Relaxed structures: P63mc GaN(11-20) on Fm-3m Rb2Se(110)

3 cells of GaN(11-20) on 2 of Rb2Se(110), with [1-100] along [1-10]; the film is strained by +2.8% and +2.5% in the plane and −1.3% along its normal. The learned potential PET-MAD placed the film on the substrate, for up to three pairs of terminations. DFT then relaxed up to 6 Å on each side of the interface, with the rest of the substrate held and the rest of the film rigid, and the same atoms of each slab alone.

The interface (72 Ga, 72 N, 28 Rb and 14 Se atoms), relaxed in r2SCAN+rVV10:
186
Lattice="5.6517 0 0 0 15.9854 0 0 0 50.4" pbc="T T F"
Rb 2.819 1.882 7.032
Rb 2.82 6.105 7.031
Rb 2.819 9.875 7.032
Rb 2.82 14.097 7.031
Se 5.64 7.99 7.239
Se 5.64 15.982 7.239
Se 2.818 3.995 9.788
Se 2.818 11.988 9.788
Rb 5.649 2.016 9.936
Rb 5.647 5.972 9.941
Rb 5.649 10.008 9.936
Rb 5.647 13.965 9.941
Se 0 0 12.717
Rb 2.826 1.998 12.717
Rb 2.826 5.994 12.717
Se 0 7.993 12.717
Rb 2.826 9.991 12.717
Rb 2.826 13.987 12.717
Rb 0 1.998 15.543
Se 2.826 3.996 15.543
Rb 0 5.994 15.543
Rb 0 9.991 15.543
Se 2.826 11.989 15.543
Rb 0 13.987 15.543
Se 0 0 18.369
Rb 2.826 1.998 18.369
Rb 2.826 5.994 18.369
Se 0 7.993 18.369
Rb 2.826 9.991 18.369
Rb 2.826 13.987 18.369
Rb 5.336 5.908 21.087
Rb 0.305 13.902 21.089
Rb 5.532 1.943 21.21
Se 2.568 4.011 21.153
Rb 0.107 9.936 21.209
Se 3.072 12.005 21.154
Se 4.569 7.952 23.686
Se 1.061 15.946 23.689
Rb 1.923 6.233 24.013
Rb 3.71 14.227 24.008
Rb 2.948 2.568 24.135
Rb 2.678 10.555 24.133
Ga 4.809 7.275 26.035
Ga 0.815 15.267 26.036
N 4.686 0.005 26.25
N 0.903 2.728 26.247
N 4.664 5.348 26.152
N 0.937 7.998 26.249
N 4.718 10.721 26.247
N 0.956 13.34 26.151
Ga 4.963 1.791 26.508
Ga 0.619 4.53 26.549
Ga 0.658 9.784 26.508
Ga 5.002 12.522 26.549
Ga 1.917 1.962 27.721
N 3.742 2.672 27.732
Ga 3.716 4.675 27.692
N 1.879 5.339 27.749
Ga 1.911 7.332 27.723
N 3.765 7.98 27.659
Ga 3.704 9.954 27.721
N 1.879 10.664 27.732
Ga 1.905 12.668 27.692
N 3.741 13.331 27.749
Ga 3.711 15.325 27.723
N 1.856 15.973 27.66
N 4.694 0 29.326
N 0.92 2.653 29.317
N 4.707 5.319 29.302
Ga 4.718 7.32 29.258
N 0.927 7.993 29.325
N 4.701 10.646 29.318
N 0.914 13.312 29.301
Ga 0.903 15.312 29.258
Ga 4.705 1.987 29.353
Ga 0.915 4.647 29.361
Ga 0.916 9.98 29.354
Ga 4.705 12.64 29.36
Ga 1.872 1.975 30.879
N 3.726 2.669 30.884
Ga 3.749 4.661 30.872
N 1.893 5.33 30.887
Ga 1.882 7.323 30.877
N 3.744 7.981 30.854
Ga 3.748 9.968 30.88
N 1.894 10.661 30.885
Ga 1.871 12.654 30.872
N 3.727 13.323 30.886
Ga 3.739 15.316 30.878
N 1.877 15.974 30.855
Ga 4.699 1.988 32.441
N 0.907 2.66 32.441
Ga 0.92 4.652 32.442
N 4.713 5.324 32.442
Ga 4.699 7.316 32.441
N 0.907 7.989 32.441
Ga 0.92 9.981 32.442
N 4.713 10.653 32.442
Ga 4.699 12.645 32.441
N 0.907 13.317 32.441
Ga 0.92 15.309 32.442
N 4.713 15.981 32.442
Ga 1.873 1.988 34.011
N 3.733 2.66 34.011
Ga 3.746 4.652 34.012
N 1.888 5.324 34.012
Ga 1.873 7.316 34.011
N 3.733 7.989 34.011
Ga 3.746 9.981 34.012
N 1.888 10.653 34.012
Ga 1.873 12.645 34.011
N 3.733 13.317 34.011
Ga 3.746 15.309 34.012
N 1.888 15.981 34.012
Ga 4.699 1.988 35.581
N 0.907 2.66 35.581
Ga 0.92 4.652 35.582
N 4.713 5.324 35.582
Ga 4.699 7.316 35.581
N 0.907 7.989 35.581
Ga 0.92 9.981 35.582
N 4.713 10.653 35.582
Ga 4.699 12.645 35.581
N 0.907 13.317 35.581
Ga 0.92 15.309 35.582
N 4.713 15.981 35.582
Ga 1.873 1.988 37.151
N 3.733 2.66 37.151
Ga 3.746 4.652 37.152
N 1.888 5.324 37.152
Ga 1.873 7.316 37.151
N 3.733 7.989 37.151
Ga 3.746 9.981 37.152
N 1.888 10.653 37.152
Ga 1.873 12.645 37.151
N 3.733 13.317 37.151
Ga 3.746 15.309 37.152
N 1.888 15.981 37.152
Ga 4.699 1.988 38.721
N 0.907 2.66 38.721
Ga 0.92 4.652 38.722
N 4.713 5.324 38.722
Ga 4.699 7.316 38.721
N 0.907 7.989 38.721
Ga 0.92 9.981 38.722
N 4.713 10.653 38.722
Ga 4.699 12.645 38.721
N 0.907 13.317 38.721
Ga 0.92 15.309 38.722
N 4.713 15.981 38.722
Ga 1.881 1.982 40.262
N 3.743 2.654 40.291
Ga 3.739 4.647 40.263
N 1.876 5.316 40.291
Ga 1.881 7.31 40.262
N 3.743 7.982 40.291
Ga 3.739 9.976 40.263
N 1.876 10.645 40.291
Ga 1.881 12.639 40.262
N 3.743 13.311 40.291
Ga 3.739 15.304 40.263
N 1.876 15.973 40.291
N 4.715 0 41.874
Ga 4.722 1.988 41.907
N 0.905 2.664 41.874
Ga 0.898 4.652 41.907
N 4.715 5.328 41.874
Ga 4.722 7.316 41.907
N 0.905 7.992 41.874
Ga 0.898 9.98 41.907
N 4.715 10.657 41.874
Ga 4.722 12.644 41.907
N 0.905 13.321 41.874
Ga 0.898 15.309 41.907
Ga 2.081 1.857 43.173
Ga 3.539 4.522 43.174
Ga 2.081 7.186 43.173
Ga 3.539 9.851 43.174
Ga 2.081 12.514 43.173
Ga 3.539 15.179 43.174
N 1.9 0.037 43.386
N 3.72 2.703 43.384
N 1.9 5.366 43.386
N 3.72 8.031 43.384
N 1.9 10.694 43.386
N 3.72 13.36 43.384

The strained slab of P63mc GaN(11-20) alone (72 Ga and 72 N atoms), relaxed in r2SCAN+rVV10:
144
Lattice="5.6517 0 0 0 15.9854 0 0 0 30.24" pbc="T T F"
N 4.729 0.051 6.538
N 0.889 2.716 6.537
N 4.729 5.38 6.538
N 0.889 8.044 6.537
N 4.729 10.708 6.538
N 0.889 13.373 6.537
Ga 4.901 1.871 6.741
Ga 0.717 4.536 6.74
Ga 4.901 7.2 6.74
Ga 0.717 9.864 6.74
Ga 4.901 12.528 6.74
Ga 0.717 15.192 6.741
N 1.891 0.017 8.047
Ga 1.892 2.003 8.011
N 3.727 2.681 8.047
Ga 3.726 4.667 8.012
N 1.891 5.345 8.047
Ga 1.892 7.331 8.011
N 3.727 8.009 8.047
Ga 3.726 9.996 8.011
N 1.891 10.673 8.047
Ga 1.892 12.66 8.011
N 3.727 13.338 8.047
Ga 3.726 15.324 8.012
N 4.702 0.003 9.633
N 0.915 2.668 9.633
N 4.702 5.332 9.633
N 0.915 7.996 9.632
N 4.702 10.66 9.633
N 0.915 13.325 9.632
Ga 4.704 1.997 9.651
Ga 0.914 4.662 9.651
Ga 4.704 7.325 9.65
Ga 0.914 9.99 9.651
Ga 4.704 12.654 9.65
Ga 0.913 15.318 9.651
N 1.889 0.009 11.199
Ga 1.871 2 11.193
N 3.728 2.673 11.198
Ga 3.746 4.665 11.194
N 1.889 5.338 11.199
Ga 1.871 7.329 11.193
N 3.729 8.002 11.198
Ga 3.746 9.993 11.194
N 1.889 10.666 11.199
Ga 1.871 12.657 11.193
N 3.728 13.33 11.198
Ga 3.746 15.321 11.194
N 4.712 0.007 12.763
Ga 4.698 1.999 12.762
N 0.906 2.671 12.762
Ga 0.919 4.663 12.763
N 4.712 5.335 12.763
Ga 4.698 7.328 12.762
N 0.906 8 12.762
Ga 0.919 9.992 12.763
N 4.712 10.664 12.763
Ga 4.698 12.656 12.762
N 0.906 13.328 12.762
Ga 0.919 15.32 12.763
N 1.886 0.007 14.333
Ga 1.872 1.999 14.332
N 3.732 2.671 14.332
Ga 3.744 4.663 14.333
N 1.886 5.335 14.333
Ga 1.872 7.328 14.332
N 3.732 8 14.332
Ga 3.744 9.992 14.333
N 1.886 10.664 14.333
Ga 1.872 12.656 14.332
N 3.732 13.328 14.332
Ga 3.744 15.32 14.333
N 4.712 0.007 15.903
Ga 4.698 1.999 15.902
N 0.906 2.671 15.902
Ga 0.919 4.663 15.903
N 4.712 5.335 15.903
Ga 4.698 7.328 15.902
N 0.906 8 15.902
Ga 0.919 9.992 15.903
N 4.712 10.664 15.903
Ga 4.698 12.656 15.902
N 0.906 13.328 15.902
Ga 0.919 15.32 15.903
N 1.886 0.007 17.473
Ga 1.872 1.999 17.472
N 3.732 2.671 17.472
Ga 3.744 4.663 17.473
N 1.886 5.335 17.473
Ga 1.872 7.328 17.472
N 3.732 8 17.472
Ga 3.744 9.992 17.473
N 1.886 10.664 17.473
Ga 1.872 12.656 17.472
N 3.732 13.328 17.472
Ga 3.744 15.32 17.473
N 4.712 0.007 19.043
Ga 4.698 1.999 19.042
N 0.906 2.671 19.042
Ga 0.919 4.663 19.043
N 4.712 5.335 19.043
Ga 4.698 7.328 19.042
N 0.906 8 19.042
Ga 0.919 9.992 19.043
N 4.712 10.664 19.043
Ga 4.698 12.656 19.042
N 0.906 13.328 19.042
Ga 0.919 15.32 19.043
N 1.874 -0.001 20.612
Ga 1.879 1.993 20.583
N 3.742 2.665 20.612
Ga 3.737 4.658 20.584
N 1.874 5.328 20.612
Ga 1.879 7.321 20.583
N 3.742 7.993 20.612
Ga 3.737 9.987 20.584
N 1.874 10.656 20.612
Ga 1.879 12.65 20.583
N 3.742 13.322 20.612
Ga 3.737 15.315 20.584
N 4.713 0.011 22.195
Ga 4.72 1.999 22.227
N 0.903 2.675 22.194
Ga 0.897 4.663 22.228
N 4.713 5.339 22.195
Ga 4.72 7.327 22.227
N 0.903 8.003 22.194
Ga 0.897 9.991 22.228
N 4.713 10.668 22.195
Ga 4.72 12.656 22.227
N 0.903 13.332 22.194
Ga 0.897 15.32 22.228
Ga 2.08 1.868 23.494
Ga 3.538 4.533 23.495
Ga 2.08 7.197 23.494
Ga 3.538 9.862 23.495
Ga 2.08 12.525 23.494
Ga 3.538 15.19 23.495
N 1.898 0.049 23.707
N 3.718 2.714 23.705
N 1.898 5.377 23.707
N 3.718 8.042 23.705
N 1.898 10.706 23.707
N 3.718 13.371 23.705
